Relaxed point defects in Mg2TiO4 (P4122)

Each is one defect in a periodic cell, named by the atoms that it adds and removes. Nearby atoms may have rearranged, and its site needn't be the most stable one. Unless it was free, the lattice is the bulk crystal's, which may come from another functional.

One interstitial Ag atom (AgMg32O64Ti16, charge +1), loosely relaxed in r2SCAN:
113
Lattice="5.978 5.978 -8.3958 5.978 -5.978 -8.3958 -5.978 5.978 -8.3958" pbc="T T T"
Mg 4.506 6.016 -23.034
O 4.395 3.093 -21.104
O 4.359 5.846 -20.985
Mg 5.911 4.536 -20.935
O 7.437 3.109 -20.813
Mg 4.448 7.503 -19.941
O 2.849 4.438 -19.014
Ti 7.344 3.02 -18.893
O 6.081 4.434 -18.861
O 6.099 1.577 -18.841
O 8.844 1.616 -18.758
O 2.874 7.563 -18.76
O 2.874 1.571 -18.744
Mg 4.418 4.505 -17.817
O 1.524 8.915 -16.968
O 7.619 0.212 -16.898
O 1.541 2.89 -16.908
O 7.51 2.895 -16.883
O 10.297 0.044 -16.765
O 1.537 0.152 -16.831
O 4.364 0.156 -16.751
Ti 2.941 1.425 -16.774
Mg 5.945 1.509 -16.786
Ti 8.956 1.558 -16.802
O 1.535 6.18 -16.81
O 4.372 6.175 -16.754
Ti 2.953 7.443 -16.759
O 4.386 2.905 -16.64
Mg 1.495 4.504 -15.753
Mg 1.46 10.461 -15.738
O 3.043 1.585 -14.807
O 9.073 1.578 -14.837
O 3.026 7.539 -14.803
O -0.162 1.569 -14.731
O 5.772 1.567 -14.707
Ti -1.404 3.005 -14.672
Ti 4.534 3.007 -14.699
O -0.155 4.43 -14.682
O 5.79 4.434 -14.686
Mg -1.473 6.001 -14.72
Mg 4.468 6.008 -14.689
O -0.158 7.576 -14.744
Mg 4.367 0.055 -14.579
Ti -1.4 8.977 -14.603
O -0.168 10.409 -14.625
O 2.97 -1.528 -14.49
O 9.088 -1.522 -14.537
O 3.068 4.455 -14.536
O 5.557 -1.532 -14.315
Mg 7.462 1.479 -13.681
Mg 1.469 1.512 -13.625
Mg 1.467 7.507 -13.615
O -1.537 3.105 -12.75
O 4.407 3.124 -12.717
Mg 6.002 4.515 -12.654
O 4.277 -2.898 -12.627
Ti 8.878 -1.379 -12.612
Mg -0.005 4.529 -12.6
Ti 2.999 4.585 -12.596
O -1.561 5.849 -12.645
O 1.565 5.839 -12.561
O 4.41 5.832 -12.593
Ti 2.905 -1.389 -12.545
O 1.482 -0.124 -12.519
O 4.298 -0.12 -12.506
O 7.486 -0.13 -12.53
O 1.553 3.113 -12.453
O 7.558 3.093 -12.527
O 7.489 -2.855 -12.429
Mg 5.879 -1.452 -12.433
Mg 4.438 1.551 -11.519
Mg -1.526 7.487 -11.528
Mg 4.458 7.484 -11.508
O -3.095 4.452 -10.708
O 6.234 4.458 -10.65
O 2.813 -1.536 -10.568
Ti 7.44 2.978 -10.568
O 6.124 -4.415 -10.462
Ti 7.39 -2.971 -10.468
Mg 1.432 0.016 -10.458
Mg 7.441 0.02 -10.46
O 6.113 1.622 -10.486
Ti 1.396 2.971 -10.541
O 0.138 4.431 -10.517
O 2.894 4.452 -10.549
Mg 1.477 6.029 -10.533
O 6.113 -1.548 -10.447
O 0.115 1.597 -10.444
O 2.849 1.563 -10.363
Mg 4.678 4.511 -9.651
Mg -1.603 4.479 -9.514
Mg 4.436 -1.476 -9.432
O 1.615 2.893 -8.567
Mg 5.949 -4.525 -8.405
O 1.533 0.192 -8.386
O 4.417 0.212 -8.394
Ti 2.964 1.415 -8.391
Mg -0.041 1.527 -8.366
Mg 5.955 1.563 -8.42
O 4.433 -3.101 -8.288
O 4.33 3.059 -8.275
O -1.622 2.934 -8.231
Mg 2.8 4.516 -8.067
Ag 0.349 4.605 -7.795
Mg 1.479 -1.477 -7.333
O 3.101 1.587 -6.442
O -0.209 1.617 -6.298
O 3.109 -1.538 -6.211
Ti -1.517 3 -6.18
Mg 1.487 1.594 -5.286
Ti 2.977 -1.372 -4.26
O 1.582 -0.111 -4.258
Mg 1.508 0.036 -2.152

One interstitial Ag atom (AgMg32O64Ti16, charge +3), loosely relaxed in r2SCAN:
113
Lattice="5.978 5.978 -8.3958 5.978 -5.978 -8.3958 -5.978 5.978 -8.3958" pbc="T T T"
O 4.424 3.115 -21.131
Mg 6.003 4.53 -21.072
Ti 3.028 4.598 -21
O 4.418 5.86 -21.032
O 7.551 3.072 -20.937
Ti 7.424 2.977 -19.054
Ti 1.561 2.862 -18.958
O 2.961 4.407 -19.003
O 6.206 4.432 -19.048
Mg 1.544 5.988 -18.91
O 2.94 1.501 -18.77
O 6.132 1.619 -18.842
O 8.85 1.564 -18.761
O 2.892 7.516 -18.726
Mg 4.656 4.466 -17.994
O 7.686 3.047 -16.952
O 1.692 2.821 -16.938
O 1.561 8.797 -16.886
O 1.607 0.127 -16.788
O 4.487 0.181 -16.769
O 7.532 0.2 -16.803
O 10.388 0.218 -16.799
Ti 8.918 1.392 -16.829
Mg 0.044 1.476 -16.793
Mg 5.969 1.601 -16.794
Ag 0.007 4.493 -16.78
O 1.458 5.972 -16.829
Ti 3.059 7.549 -16.771
Ti 3.021 1.366 -16.742
O 4.259 5.977 -16.725
O 4.371 3.026 -16.613
Mg 2.69 4.455 -16.321
Mg 1.518 10.421 -15.722
Mg 7.31 4.478 -15.575
O 9.072 1.597 -14.858
O 3.145 1.532 -14.808
O -0.267 4.481 -14.755
O 3.096 7.525 -14.831
Mg 4.569 -0.014 -14.71
Mg 10.481 0.008 -14.729
O -0.169 1.597 -14.742
O 5.871 1.6 -14.735
O -0.201 7.562 -14.724
Ti -1.435 8.987 -14.681
O -0.168 10.406 -14.71
O 9.063 -1.506 -14.556
Ti -1.475 2.942 -14.603
Mg 4.478 5.992 -14.587
Ti 4.567 2.951 -14.533
O 3.12 4.405 -14.459
O 5.758 4.428 -14.526
Mg 1.512 1.573 -13.691
Mg 1.484 7.43 -13.706
Mg 7.495 1.494 -13.63
O 4.469 -2.895 -12.723
O 1.59 -0.122 -12.663
O -1.532 3.107 -12.734
Ti 3.011 -1.353 -12.634
O 4.452 -0.151 -12.638
O 4.414 3.057 -12.641
Mg 0.001 4.533 -12.607
O -1.579 5.827 -12.625
Mg 5.988 -1.471 -12.537
O 7.551 -0.157 -12.547
Mg 5.941 4.512 -12.507
Ti 2.956 4.589 -12.548
O 1.54 5.839 -12.546
O 4.387 5.835 -12.518
O 7.526 -2.874 -12.443
O 1.512 3.107 -12.445
O 7.54 3.082 -12.442
Mg -1.47 7.488 -11.568
Mg -1.507 1.521 -11.529
Mg 4.46 1.452 -11.474
O 2.861 -1.533 -10.727
Mg 1.468 0.046 -10.59
O -3.083 4.4 -10.628
O 2.833 4.425 -10.583
O 6.195 -4.435 -10.454
O 6.144 1.547 -10.452
Ti 1.366 3.001 -10.511
Ti 7.383 2.957 -10.517
O 0.126 4.426 -10.518
O 6.148 4.39 -10.468
Mg 1.438 5.982 -10.491
O 6.259 -1.591 -10.396
O 0.122 1.539 -10.442
O 2.841 1.577 -10.354
Mg -4.475 5.93 -10.448
Mg 4.458 4.498 -9.455
Mg -1.502 4.494 -9.441
Mg 3.286 -1.429 -8.864
O 1.626 0.022 -8.454
O 1.49 2.861 -8.51
Mg 0.008 1.378 -8.386
Ti 2.953 1.54 -8.397
Mg 5.943 1.493 -8.391
O 4.514 -2.937 -8.288
O 4.307 0.21 -8.335
O -1.552 2.829 -8.304
O 4.38 2.908 -8.275
Mg 1.505 4.464 -7.346
O 3.039 1.625 -6.418
Mg 4.39 0.075 -6.256
O -0.16 1.516 -6.339
O -0.129 4.381 -6.266
O 3.036 -1.546 -6.179
Ti -1.382 2.98 -6.214
O -2.831 4.397 -6.194
Mg 1.475 1.517 -5.238
Ti 2.956 -1.382 -4.177
O 1.555 -0.149 -4.152
Mg -1.475 1.539 -3.082

One interstitial Ag atom (AgMg32O64Ti16, charge -1), loosely relaxed in r2SCAN:
113
Lattice="5.978 5.978 -8.3958 5.978 -5.978 -8.3958 -5.978 5.978 -8.3958" pbc="T T T"
Mg 4.535 5.951 -23.073
Ti 3.017 4.502 -20.97
Mg 6.018 4.474 -20.991
O 4.448 5.786 -21.001
O 7.574 3.066 -20.866
Mg 4.507 7.436 -19.935
O 2.895 4.411 -18.985
O 6.172 1.529 -18.865
Ti 7.439 2.942 -18.901
O 6.189 4.389 -18.939
O 8.906 1.532 -18.752
O 2.892 7.584 -18.805
O 2.88 1.578 -18.679
Mg 4.562 4.428 -17.871
O 0.994 3.282 -16.965
Ti 3.17 1.133 -16.85
O 7.578 2.846 -16.925
O 1.516 6.274 -16.943
O 1.554 8.926 -16.95
O 7.636 0.083 -16.825
O 1.556 0.173 -16.791
Mg 6.118 1.368 -16.807
Ti 9.02 1.419 -16.792
Mg -0.011 1.533 -16.762
O 4.391 6.096 -16.793
Ti 3.009 7.438 -16.842
O 10.45 0.153 -16.742
O 4.732 2.75 -16.725
Ag 2.811 3.47 -15.937
Mg 7.473 4.45 -15.773
Mg 0.948 4.964 -15.737
O 3.078 7.6 -14.868
O 3.224 1.387 -14.83
O 9.103 1.51 -14.791
Mg 4.591 -0.111 -14.691
O 6.011 1.378 -14.723
O -0.135 1.588 -14.682
O 5.8 4.42 -14.684
Mg 4.434 5.991 -14.706
O -0.134 7.479 -14.737
Ti -1.408 8.94 -14.68
O -0.124 10.356 -14.652
O 3.132 -1.569 -14.585
O 9.106 -1.584 -14.551
Ti 4.854 2.805 -14.63
Ti -1.476 2.954 -14.627
O -0.332 4.451 -14.502
O 2.653 4.966 -14.482
Mg 1.573 1.482 -13.67
Mg 7.596 1.482 -13.57
Mg 1.524 7.443 -13.635
O 4.38 3.095 -12.811
O -1.631 3.071 -12.665
O -1.519 9.034 -12.707
Mg 6.023 -1.494 -12.635
Ti 3.033 -1.442 -12.605
O 1.606 -0.173 -12.589
O 4.451 -0.169 -12.645
O 7.601 -0.171 -12.567
Mg 5.924 4.543 -12.58
Ti 2.878 4.626 -12.634
O -1.639 5.843 -12.557
O 4.38 5.832 -12.631
O 1.56 3.095 -12.497
O 7.468 3.121 -12.48
Mg -0.072 4.503 -12.52
O 7.556 -2.891 -12.45
O 1.47 5.87 -12.43
Mg 4.473 1.501 -11.588
Mg -1.497 7.482 -11.494
O 2.923 -1.579 -10.643
O 6.089 -1.481 -10.641
Mg 7.451 0.054 -10.55
O 2.884 4.402 -10.629
O -3.132 4.474 -10.595
O 6.122 -4.386 -10.454
Mg 1.52 -0.027 -10.516
O 0.184 1.525 -10.479
O 6.106 1.62 -10.515
Ti 1.465 2.955 -10.508
Ti 7.378 3.046 -10.496
O 0.162 4.35 -10.512
O 6.09 4.454 -10.529
Ti 7.334 -2.898 -10.443
O 2.921 1.521 -10.382
Mg 1.5 5.928 -10.446
Mg 4.502 -1.526 -9.455
Mg -1.493 4.355 -9.508
Mg 4.453 4.489 -9.438
Mg 5.952 1.572 -8.452
O 1.581 2.847 -8.534
O 1.593 0.117 -8.444
Mg 0.019 1.433 -8.406
Ti 3.005 1.403 -8.404
O -1.377 5.955 -8.38
O 4.468 0.119 -8.333
O -1.517 2.842 -8.293
O 4.419 2.891 -8.264
O 4.359 -3.076 -8.211
Mg 1.548 4.431 -7.344
Mg -4.46 4.475 -7.325
O 3.074 1.553 -6.421
O -0.157 1.511 -6.341
Ti -1.415 2.953 -6.307
O -0.091 4.339 -6.269
Mg 4.38 0.017 -6.225
O 3.007 -1.567 -6.129
Mg 1.48 1.513 -5.244
O -1.526 3.065 -4.346
Ti 2.921 -1.414 -4.182
O 1.512 -0.126 -4.154
Mg -1.485 1.495 -3.155
Mg 1.43 0.041 -2.101

One interstitial Ag atom (AgMg32O64Ti16, atomic moments summing to 0.9 μB), loosely relaxed in r2SCAN:
113
Lattice="5.978 5.978 -8.3958 5.978 -5.978 -8.3958 -5.978 5.978 -8.3958" pbc="T T T"
Mg 4.532 5.954 -23.073
Ti 3.011 4.519 -20.969
Mg 6.017 4.474 -20.991
O 4.446 5.785 -20.997
O 7.572 3.07 -20.863
Mg 4.505 7.442 -19.936
O 2.898 4.408 -18.995
O 6.177 1.534 -18.871
Ti 7.432 2.945 -18.902
O 6.193 4.391 -18.938
O 2.893 7.583 -18.794
O 8.909 1.535 -18.744
O 2.872 1.586 -18.686
Mg 4.564 4.423 -17.873
O 1.003 3.282 -16.979
O 1.554 8.92 -16.956
O 7.587 2.847 -16.931
O 1.517 6.276 -16.935
O 7.644 0.087 -16.821
O 1.548 0.167 -16.788
Ti 3.161 1.141 -16.848
Mg 6.12 1.368 -16.807
Ti 9.021 1.413 -16.794
Mg -0.006 1.531 -16.761
O 4.392 6.098 -16.798
Ti 3.016 7.425 -16.839
O 10.448 0.156 -16.748
O 4.738 2.748 -16.732
Ag 2.822 3.471 -15.955
Mg 7.473 4.444 -15.768
Mg 0.961 4.955 -15.73
O 3.077 7.597 -14.872
O 3.228 1.387 -14.823
O 9.106 1.514 -14.796
Mg 4.592 -0.113 -14.692
O 6.006 1.383 -14.723
O -0.136 1.588 -14.676
O 5.804 4.42 -14.682
Mg 4.439 5.983 -14.705
O -0.145 7.487 -14.729
Ti -1.399 8.946 -14.675
O -0.131 10.354 -14.659
Ti 4.839 2.81 -14.627
Ti -1.465 2.948 -14.628
O 9.11 -1.59 -14.545
O -0.336 4.451 -14.51
O 2.663 4.95 -14.481
Mg 1.58 1.485 -13.671
Mg 7.594 1.488 -13.576
Mg 1.525 7.447 -13.63
O 4.379 3.096 -12.797
O -1.63 3.075 -12.674
O -1.525 9.035 -12.717
Mg 6.016 -1.493 -12.642
Ti 3.031 -1.433 -12.604
O 1.605 -0.175 -12.592
O 4.446 -0.171 -12.642
O 7.601 -0.172 -12.57
Mg 5.925 4.539 -12.58
Ti 2.89 4.63 -12.637
O -1.643 5.838 -12.555
O 4.381 5.831 -12.625
O 7.552 -2.88 -12.452
O 1.561 3.09 -12.482
O 7.478 3.121 -12.468
Mg -0.068 4.505 -12.524
O 1.476 5.866 -12.433
Mg 4.471 1.502 -11.585
Mg -1.502 7.486 -11.491
O 2.924 -1.576 -10.647
O 6.089 -1.484 -10.647
O 2.876 4.397 -10.63
O -3.133 4.463 -10.606
O 6.123 -4.386 -10.46
Mg 1.52 -0.026 -10.516
Mg 7.451 0.051 -10.546
O 0.188 1.528 -10.484
O 6.113 1.621 -10.513
Ti 1.453 2.962 -10.509
Ti 7.37 3.044 -10.495
O 0.167 4.351 -10.508
O 6.094 4.448 -10.522
Ti 7.322 -2.905 -10.447
O 2.921 1.524 -10.366
Mg 1.502 5.933 -10.446
Mg 4.501 -1.529 -9.457
Mg -1.497 4.358 -9.506
Mg 4.449 4.484 -9.438
O 1.586 2.839 -8.537
O 1.594 0.122 -8.435
Mg 0.018 1.438 -8.409
Ti 3 1.39 -8.406
Mg 5.953 1.571 -8.447
O -1.377 5.959 -8.382
O 4.458 0.128 -8.342
O -1.521 2.841 -8.291
O 4.415 2.887 -8.252
O 4.358 -3.077 -8.206
Mg 1.55 4.428 -7.345
Mg -4.456 4.472 -7.327
O 3.075 1.556 -6.433
O -0.162 1.514 -6.338
Ti -1.41 2.949 -6.304
O -0.095 4.331 -6.277
Mg 4.38 0.018 -6.227
O -2.846 4.399 -6.182
O 3.009 -1.564 -6.12
Mg 1.482 1.519 -5.243
O -1.534 3.064 -4.354
Ti 2.917 -1.402 -4.185
O 1.513 -0.126 -4.157
Mg -1.489 1.497 -3.156
Mg 1.432 0.039 -2.098

One interstitial Ag atom (AgMg32O64Ti16, charge +2, atomic moments summing to 1 μB), loosely relaxed in r2SCAN:
113
Lattice="5.978 5.978 -8.3958 5.978 -5.978 -8.3958 -5.978 5.978 -8.3958" pbc="T T T"
O 4.441 3.099 -21.132
Mg 6.021 4.517 -21.07
Ti 3.036 4.584 -20.993
O 4.437 5.838 -21.024
O 7.558 3.062 -20.93
O 6.212 4.431 -19.05
Ti 7.42 2.961 -19.038
O 2.966 4.424 -18.996
Mg 1.559 6.017 -18.93
O 2.919 1.529 -18.756
O 6.115 1.612 -18.845
O 8.836 1.557 -18.759
O 2.912 7.561 -18.749
Mg 4.666 4.472 -17.993
O 7.63 3.043 -16.955
O 1.641 2.87 -16.937
O 1.574 8.849 -16.896
O 1.59 0.162 -16.793
O 4.462 0.19 -16.776
O 7.512 0.199 -16.799
O 10.376 0.175 -16.785
Ti 3.016 1.392 -16.778
Ti 8.947 1.401 -16.796
Mg 0.008 1.478 -16.787
Mg 5.979 1.593 -16.788
Ag 0.004 4.512 -16.784
O 1.612 6.125 -16.841
Ti 3.011 7.493 -16.778
O 4.32 5.99 -16.724
O 4.349 3.037 -16.619
Mg 2.681 4.487 -16.332
Mg 7.298 4.477 -15.581
O 9.049 1.544 -14.824
O 3.131 1.551 -14.815
O 3.113 7.534 -14.825
Mg 4.55 -0.004 -14.716
Mg 10.473 -0.008 -14.716
O -0.174 1.572 -14.727
O 5.852 1.608 -14.73
O -0.288 4.433 -14.671
O -0.181 7.543 -14.727
Ti -1.421 8.974 -14.68
O -0.16 10.393 -14.708
O 9.074 -1.538 -14.555
Ti -1.473 2.933 -14.607
Mg 4.493 6.003 -14.588
Ti 4.547 2.955 -14.539
O 3.11 4.425 -14.465
O 5.751 4.428 -14.525
Mg 1.509 1.559 -13.687
Mg 1.498 7.428 -13.701
Mg 7.485 1.503 -13.626
O 1.604 -0.134 -12.658
O -1.571 3.095 -12.715
Mg 6.002 -1.469 -12.573
Ti 3.034 -1.377 -12.628
O 7.575 -0.155 -12.567
O 4.456 -0.146 -12.644
O 4.403 3.059 -12.645
Mg -0.018 4.517 -12.6
Ti 2.947 4.594 -12.552
O -1.595 5.826 -12.611
O 7.556 -2.885 -12.463
Mg 5.937 4.513 -12.506
O 1.53 5.834 -12.535
O 4.379 5.84 -12.522
O 1.515 3.098 -12.44
O 7.521 3.093 -12.441
Mg -1.496 7.483 -11.554
Mg 4.476 1.45 -11.477
Mg -1.494 1.511 -11.534
O 2.872 -1.546 -10.716
Ti 7.467 -3.054 -10.57
Mg 1.486 0.032 -10.59
O -3.093 4.428 -10.624
O 2.836 4.418 -10.584
O 6.164 -4.412 -10.452
O 6.273 -1.559 -10.501
O 6.156 1.559 -10.451
Ti 1.378 2.995 -10.508
Ti 7.399 2.986 -10.501
O 0.127 4.41 -10.506
O 6.142 4.409 -10.47
Mg -4.487 5.962 -10.464
Mg 1.438 5.977 -10.466
O 0.141 1.531 -10.447
O 2.861 1.564 -10.352
Mg 4.459 4.482 -9.453
Mg -1.512 4.475 -9.43
Mg 3.305 -1.479 -8.85
O 1.645 0.02 -8.453
O 1.52 2.852 -8.504
Mg -0.002 1.387 -8.392
Ti 2.963 1.517 -8.396
Mg 5.972 1.498 -8.392
O 4.344 0.171 -8.335
O -1.531 2.84 -8.28
O 4.398 2.884 -8.278
O 4.374 -3.078 -8.248
Mg 1.514 4.479 -7.351
Mg -4.455 4.475 -7.33
O 3.061 1.597 -6.424
O -0.144 1.526 -6.336
Ti -1.377 2.991 -6.267
O -0.124 4.402 -6.277
O 3.02 -1.549 -6.183
Mg 4.415 0.049 -6.248
O -2.832 4.415 -6.199
Mg 1.491 1.51 -5.246
O -1.511 3.093 -4.343
Ti 2.947 -1.393 -4.185
O 1.544 -0.145 -4.156
Mg -1.499 1.553 -3.096
